Relaxed point defects in Hf3ZrN (Cm)

Each is one defect in a periodic cell, named by the atoms that it adds and removes. Nearby atoms may have rearranged, and its site needn't be the most stable one. Unless it was free, the lattice is the bulk crystal's, which may come from another functional.

W in place of one Hf atom (Hf35N12WZr12), relaxed in LDA:
60
Lattice="-10.1473 0 0.0007 5.0736 9.5085 -0.0003 0.0104 0 -11.0485" pbc="T T T"
Hf -10.129 0.006 -11.034
Zr -5.097 0.008 -11.043
Hf -5.107 3.159 -11.029
Zr -5.111 6.34 -11.043
Hf -0.018 6.339 -11.029
Hf -7.618 1.56 -10.093
Hf -2.586 1.612 -10.091
Hf -2.595 4.686 -10.099
Hf 2.498 4.814 -10.128
Hf 2.521 7.867 -10.125
Hf -2.533 7.995 -10.101
N -8.957 0.01 -9.21
N -6.268 0.035 -9.184
N -3.951 3.137 -9.197
N -1.263 3.162 -9.194
N -6.313 6.343 -9.193
N 1.167 6.338 -9.209
W -5.115 1.589 -8.462
Hf -0.036 1.587 -8.373
Hf -5.139 4.733 -8.367
Hf -0.052 4.749 -8.372
Hf -5.094 7.931 -8.371
Hf -0.006 7.949 -8.367
Hf -7.628 0.038 -7.436
Zr -2.608 0.045 -7.355
Zr -7.584 3.124 -7.358
Hf -2.611 3.13 -7.435
Zr -2.561 6.341 -7.365
Hf 2.492 6.34 -7.435
Zr -5.138 0.054 -5.557
Hf -0.018 0.003 -5.521
Hf -5.076 3.131 -5.534
Zr -0.048 3.172 -5.535
Zr -5.119 6.331 -5.531
Hf -0.021 6.352 -5.52
Hf -7.652 1.561 -4.56
Hf -2.563 1.615 -4.558
Hf -2.572 4.703 -4.595
Hf 2.506 4.806 -4.605
Hf 2.502 7.879 -4.605
Hf -2.567 7.982 -4.596
N -8.98 0.002 -3.691
N -6.321 0.009 -3.685
N -3.908 3.169 -3.697
N -1.25 3.174 -3.675
N -6.324 6.338 -3.68
N 1.166 6.347 -3.699
Hf -5.115 1.587 -2.856
Hf -5.119 4.749 -2.859
Hf -0.041 4.757 -2.859
Hf -5.116 7.926 -2.858
Hf -0.038 7.939 -2.863
Hf -0.041 1.588 -2.849
Hf -7.651 0.004 -1.905
Hf -2.597 3.173 -1.903
Hf 2.486 6.344 -1.915
Zr -2.552 0.008 -1.813
Zr -7.654 3.169 -1.814
Zr -2.565 6.343 -1.826
Zr -0.085 3.166 0

W in place of one Zr atom (Hf36N12WZr11), relaxed in LDA:
60
Lattice="-10.1473 0 0.0007 5.0736 9.5085 -0.0003 0.0104 0 -11.0485" pbc="T T T"
Hf -5.083 3.162 -11.03
Zr -0.055 3.162 -11.044
Zr -5.128 6.346 -11.043
Hf -0.009 6.346 -11.03
Hf -7.642 1.551 -10.098
Hf -2.568 1.582 -10.085
Hf -2.569 4.684 -10.105
Hf 2.505 4.824 -10.105
Hf 2.505 7.927 -10.085
Hf -2.568 7.957 -10.099
N -8.984 0 -9.215
N -6.316 0 -9.202
N -3.902 3.149 -9.202
N -1.252 3.149 -9.186
N -6.325 6.359 -9.185
N 1.172 6.359 -9.202
Hf -5.078 1.55 -8.367
Hf -0.076 1.55 -8.365
Hf -5.114 4.755 -8.368
Hf -0.04 4.754 -8.369
Hf -5.149 7.959 -8.364
Hf -0.005 7.959 -8.367
Hf -7.657 0 -7.438
Hf -2.586 3.089 -7.422
Zr -7.638 3.169 -7.354
Zr -2.564 6.339 -7.354
Hf 2.488 6.419 -7.422
W -2.553 0 -7.244
Zr -5.089 0 -5.569
Hf -0.063 0 -5.555
Hf -5.096 3.185 -5.514
Zr -0.055 3.183 -5.529
Zr -5.129 6.326 -5.529
Hf -0.022 6.323 -5.515
Hf -7.649 1.537 -4.606
Hf -2.575 1.623 -4.642
Hf -2.575 4.701 -4.598
Hf 2.498 4.807 -4.599
Hf 2.499 7.885 -4.643
Hf -2.576 7.971 -4.606
N -8.99 0 -3.725
N -6.324 0 -3.71
N -3.91 3.167 -3.696
N -1.257 3.167 -3.682
N -6.33 6.342 -3.681
N 1.163 6.342 -3.697
Hf -5.116 1.577 -2.875
Hf -0.05 1.578 -2.875
Hf -5.123 7.93 -2.874
Hf -0.043 7.931 -2.875
Hf -5.12 4.755 -2.848
Hf -0.046 4.753 -2.848
Hf -7.665 0 -1.926
Hf -2.591 3.152 -1.922
Hf 2.483 6.356 -1.922
Zr -2.571 0 -1.82
Zr -7.644 3.162 -1.821
Zr -2.571 6.346 -1.821
Zr -5.153 0 -0.026
Hf -0.007 0 -0.008

W in place of one N atom (Hf36N11WZr12), relaxed in LDA:
60
Lattice="-10.1473 0 0.0007 5.0736 9.5085 -0.0003 0.0104 0 -11.0485" pbc="T T T"
Zr 0.022 3.058 -10.962
Zr -5.052 6.45 -10.961
Hf -2.559 4.683 -10.17
Hf 2.514 4.825 -10.17
Hf -7.578 1.549 -10.115
Hf -2.505 7.959 -10.115
Hf -2.475 1.612 -10.043
Hf 2.599 7.897 -10.043
W -9.855 0 -9.372
N -6.314 0 -9.218
N -3.865 3.134 -9.234
N -1.242 3.219 -9.165
N -6.315 6.289 -9.164
N 1.208 6.374 -9.234
Hf -5.066 1.556 -8.377
Hf -5.13 4.667 -8.41
Hf -0.056 4.842 -8.41
Hf 0.008 7.952 -8.377
Hf -0.148 1.913 -7.897
Hf -5.222 7.595 -7.896
Hf -7.623 0 -7.469
Zr -2.543 0 -7.371
Zr -7.588 3.162 -7.376
Hf -2.63 3.279 -7.402
Hf 2.444 6.229 -7.402
Zr -2.514 6.346 -7.377
Zr -5.078 0 -5.531
Hf -0.006 0 -5.527
Hf -5.083 3.164 -5.492
Zr -0.037 3.341 -5.497
Zr -5.11 6.168 -5.497
Hf -0.009 6.345 -5.493
Hf -7.626 1.528 -4.664
Hf -2.552 7.981 -4.664
Hf -2.549 1.683 -4.649
Hf 2.525 7.825 -4.649
Hf -2.567 4.747 -4.511
Hf 2.507 4.761 -4.511
N -8.95 0 -3.751
N -6.323 0 -3.708
N -3.892 3.177 -3.669
N -1.239 3.201 -3.659
N -6.312 6.307 -3.658
N 1.181 6.331 -3.669
Hf 0.012 1.616 -2.966
Hf -5.062 7.893 -2.965
Hf -5.126 1.594 -2.871
Hf -0.052 7.915 -2.871
Hf -5.103 4.73 -2.773
Hf -0.029 4.779 -2.774
Zr -2.669 0 -2.018
Hf -7.631 0 -1.947
Hf -2.543 3.08 -1.894
Hf 2.531 6.428 -1.894
Zr -7.647 3.164 -1.828
Zr -2.573 6.345 -1.828
Hf -0.266 0 -0.626
Zr -5.102 0 -0.01
Hf -5.059 3.126 -0.008
Hf 0.015 6.382 -0.009
